Relaxed crystal structures

KPr3Se4 (P63/mmc), relaxed in r2SCAN+rVV10:
{"group": "P6_3/mmc", "cell": {"a": 4.283, "c": 29.154}, "sites": [["K", "2c", "1/3", "2/3", 0.25], ["Pr", "2a", 0, 0, 0], ["Pr", "4f", "1/3", "2/3", 0.6188], ["Se", "4e", 0, 0, 0.1754], ["Se", "4f", "1/3", "2/3", 0.0596]]}

CsNd3Se4 (P63/mmc), relaxed in r2SCAN+rVV10:
{"group": "P6_3/mmc", "cell": {"a": 4.269, "c": 30.407}, "sites": [["Cs", "2c", "1/3", "2/3", 0.25], ["Nd", "2a", 0, 0, 0], ["Nd", "4f", "1/3", "2/3", 0.6123], ["Se", "4e", 0, 0, 0.1657], ["Se", "4f", "1/3", "2/3", 0.0563]]}

LaY3Se4 (R-3m), relaxed in r2SCAN+rVV10:
{"group": "R-3m", "cell": {"a": 4.1, "c": 40.753}, "sites": [["La", "3a", 0, 0, 0], ["Y", "3b", 0, 0, 0.5], ["Y", "6c", 0, 0, 0.2478], ["Se", "6c", 0, 0, 0.1264], ["Se", "6c", 0, 0, 0.3798]]}

RbLa3Se4 (P63/mmc), relaxed in r2SCAN+rVV10:
{"group": "P6_3/mmc", "cell": {"a": 4.359, "c": 29.904}, "sites": [["Rb", "2c", "1/3", "2/3", 0.25], ["La", "2a", 0, 0, 0], ["La", "4f", "1/3", "2/3", 0.6165], ["Se", "4e", 0, 0, 0.1715], ["Se", "4f", "1/3", "2/3", 0.0585]]}

NdSe (Fm-3m), relaxed in r2SCAN+rVV10:
{"group": "Fm-3m", "cell": {"a": 5.955}, "sites": [["Nd", "4a", 0, 0, 0], ["Se", "4b", 0.5, 0.5, 0.5]]}

LaSe (Fm-3m), relaxed in r2SCAN+rVV10:
{"group": "Fm-3m", "cell": {"a": 6.083}, "sites": [["La", "4a", 0, 0, 0], ["Se", "4b", 0.5, 0.5, 0.5]]}

BaLa3Se4 (R-3m), relaxed in r2SCAN+rVV10:
{"group": "R-3m", "cell": {"a": 4.36, "c": 43.381}, "sites": [["Ba", "3a", 0, 0, 0], ["La", "3b", 0, 0, 0.5], ["La", "6c", 0, 0, 0.246], ["Se", "6c", 0, 0, 0.1267], ["Se", "6c", 0, 0, 0.3804]]}
